Relaxed surfaces of Pd8AuBi2 (C2/m)

Miller indices refer to the conventional cell with roughly a = 14.8 Å, b = 4.2 Å, c = 6.6 Å, beta = 109.5°. A slab's termination, or an adsorbate's site, needn't be the most stable one. Unless it was free, the lattice is the bulk crystal's, which may come from another functional.

A (100) slab with CO2H added as an adsorbate (Au4Bi8CHO2Pd32), relaxed in RPBE with the first 32 atoms held:
48
Lattice="4.2168 6.6713 0 -4.2168 6.6713 0 0 0 27.4797" pbc="T T F"
Bi 0 0.916 6.052
Bi 0 7.587 6.052
Pd -2.108 5.65 6.596
Pd 2.108 5.65 6.596
Pd 0 3.6 7.056
Pd 0 10.271 7.056
Pd -2.108 8.266 7.743
Pd 2.108 8.266 7.743
Pd 0 6.153 8.421
Pd 0 12.824 8.421
Au -2.108 4.162 8.962
Au 2.108 4.162 8.962
Pd 0 2.205 9.504
Pd 0 8.876 9.504
Pd -2.108 6.757 10.162
Pd 2.108 6.757 10.162
Pd 0 4.743 10.935
Pd 0 11.415 10.935
Pd -2.108 9.415 11.412
Pd 2.108 9.415 11.412
Bi 0 0.879 11.943
Bi 0 7.55 11.943
Bi -2.108 4.999 13.037
Bi 2.108 4.999 13.037
Pd 0 3.134 13.567
Pd 0 9.805 13.567
Pd -2.108 7.805 14.045
Pd 2.108 7.805 14.045
Pd 0 5.792 14.818
Pd 0 12.463 14.818
Pd -2.108 3.672 15.476
Pd 2.108 3.672 15.476
Au 0.012 1.726 16.014
Au -0.012 8.404 15.998
Pd -2.125 6.402 16.542
Pd 2.118 6.404 16.531
Pd 0.025 4.282 17.237
Pd -0.035 10.962 17.263
Pd 2.08 8.943 17.908
Pd -2.078 8.934 18.091
Pd -0.029 6.905 18.327
Pd 0.007 0.267 18.393
Bi -2.103 4.924 18.907
Bi 2.091 5.131 18.956
H -0.068 9.203 19.94
C -1.869 8.603 20.062
O -2.793 8.171 20.721
O -0.692 8.96 20.661

A (100) slab with CO2H added as an adsorbate (Au4Bi8CHO2Pd32), relaxed in RPBE with the first 32 atoms held:
48
Lattice="4.2168 6.6713 0 -4.2168 6.6713 0 0 0 27.4797" pbc="T T F"
Bi 0 0.916 6.052
Bi 0 7.587 6.052
Pd -2.108 5.65 6.596
Pd 2.108 5.65 6.596
Pd 0 3.6 7.056
Pd 0 10.271 7.056
Pd -2.108 8.266 7.743
Pd 2.108 8.266 7.743
Pd 0 6.153 8.421
Pd 0 12.824 8.421
Au -2.108 4.162 8.962
Au 2.108 4.162 8.962
Pd 0 2.205 9.504
Pd 0 8.876 9.504
Pd -2.108 6.757 10.162
Pd 2.108 6.757 10.162
Pd 0 4.743 10.935
Pd 0 11.415 10.935
Pd -2.108 9.415 11.412
Pd 2.108 9.415 11.412
Bi 0 0.879 11.943
Bi 0 7.55 11.943
Bi -2.108 4.999 13.037
Bi 2.108 4.999 13.037
Pd 0 3.134 13.567
Pd 0 9.805 13.567
Pd -2.108 7.805 14.045
Pd 2.108 7.805 14.045
Pd 0 5.792 14.818
Pd 0 12.463 14.818
Pd -2.108 3.672 15.476
Pd 2.108 3.672 15.476
Au 0.006 1.719 15.999
Au -0.016 8.395 16.017
Pd -2.093 6.387 16.555
Pd 2.125 6.395 16.552
Pd 0.034 4.281 17.246
Pd -0.028 10.978 17.247
Pd 2.111 8.928 17.891
Pd -2.153 8.955 18.02
Pd 0.09 0.298 18.412
Pd 0.017 6.909 18.387
Bi -2.097 4.89 18.906
Bi 2.125 5.079 18.962
H -0.317 2.602 19.767
C -2.923 8.259 19.863
O 0.3 2.32 20.482
O -2.053 7.742 20.555

A (100) slab with CO2H added as an adsorbate (Au4Bi8CHO2Pd32), relaxed in RPBE with the first 32 atoms held:
48
Lattice="4.2168 6.6713 0 -4.2168 6.6713 0 0 0 27.4797" pbc="T T F"
Bi 0 0.916 6.052
Bi 0 7.587 6.052
Pd -2.108 5.65 6.596
Pd 2.108 5.65 6.596
Pd 0 3.6 7.056
Pd 0 10.271 7.056
Pd -2.108 8.266 7.743
Pd 2.108 8.266 7.743
Pd 0 6.153 8.421
Pd 0 12.824 8.421
Au -2.108 4.162 8.962
Au 2.108 4.162 8.962
Pd 0 2.205 9.504
Pd 0 8.876 9.504
Pd -2.108 6.757 10.162
Pd 2.108 6.757 10.162
Pd 0 4.743 10.935
Pd 0 11.415 10.935
Pd -2.108 9.415 11.412
Pd 2.108 9.415 11.412
Bi 0 0.879 11.943
Bi 0 7.55 11.943
Bi -2.108 4.999 13.037
Bi 2.108 4.999 13.037
Pd 0 3.134 13.567
Pd 0 9.805 13.567
Pd -2.108 7.805 14.045
Pd 2.108 7.805 14.045
Pd 0 5.792 14.818
Pd 0 12.463 14.818
Pd -2.108 3.672 15.476
Pd 2.108 3.672 15.476
Au -0.015 1.705 16.038
Au 0.023 8.393 16.011
Pd -2.13 6.397 16.538
Pd 2.131 6.396 16.565
Pd -0.008 4.289 17.229
Pd 0.004 10.99 17.225
Pd -2.079 8.952 17.884
Pd 2.083 8.983 17.986
Pd -0.005 6.885 18.359
Pd 0.029 0.265 18.492
Bi 2.103 4.916 18.908
Bi -2.112 5.039 18.923
O 2.177 8.858 20.293
O -0.175 0.887 20.613
C 3.091 8.312 20.983
H -1.162 1.849 22.077

A (100) slab with CO2H added as an adsorbate (Au4Bi8CHO2Pd32), relaxed in RPBE with the first 32 atoms held:
48
Lattice="4.2168 6.6713 0 -4.2168 6.6713 0 0 0 27.4797" pbc="T T F"
Bi 0 0.916 6.052
Bi 0 7.587 6.052
Pd -2.108 5.65 6.596
Pd 2.108 5.65 6.596
Pd 0 3.6 7.056
Pd 0 10.271 7.056
Pd -2.108 8.266 7.743
Pd 2.108 8.266 7.743
Pd 0 6.153 8.421
Pd 0 12.824 8.421
Au -2.108 4.162 8.962
Au 2.108 4.162 8.962
Pd 0 2.205 9.504
Pd 0 8.876 9.504
Pd -2.108 6.757 10.162
Pd 2.108 6.757 10.162
Pd 0 4.743 10.935
Pd 0 11.415 10.935
Pd -2.108 9.415 11.412
Pd 2.108 9.415 11.412
Bi 0 0.879 11.943
Bi 0 7.55 11.943
Bi -2.108 4.999 13.037
Bi 2.108 4.999 13.037
Pd 0 3.134 13.567
Pd 0 9.805 13.567
Pd -2.108 7.805 14.045
Pd 2.108 7.805 14.045
Pd 0 5.792 14.818
Pd 0 12.463 14.818
Pd -2.108 3.672 15.476
Pd 2.108 3.672 15.476
Au 0.009 1.704 16.039
Au -0.022 8.39 16.014
Pd 2.126 6.377 16.543
Pd -2.123 6.396 16.57
Pd 0.003 4.284 17.22
Pd -0.005 10.974 17.226
Pd 2.068 8.941 17.889
Pd -2.039 9.013 17.996
Pd 0.026 6.867 18.363
Pd -0.064 0.2 18.453
Bi -2.098 4.904 18.907
Bi 2.085 4.973 18.969
O -2.975 8.238 19.931
C 0.901 2.306 20.934
O 1.087 3.533 21.083
H 0.391 1.753 21.757
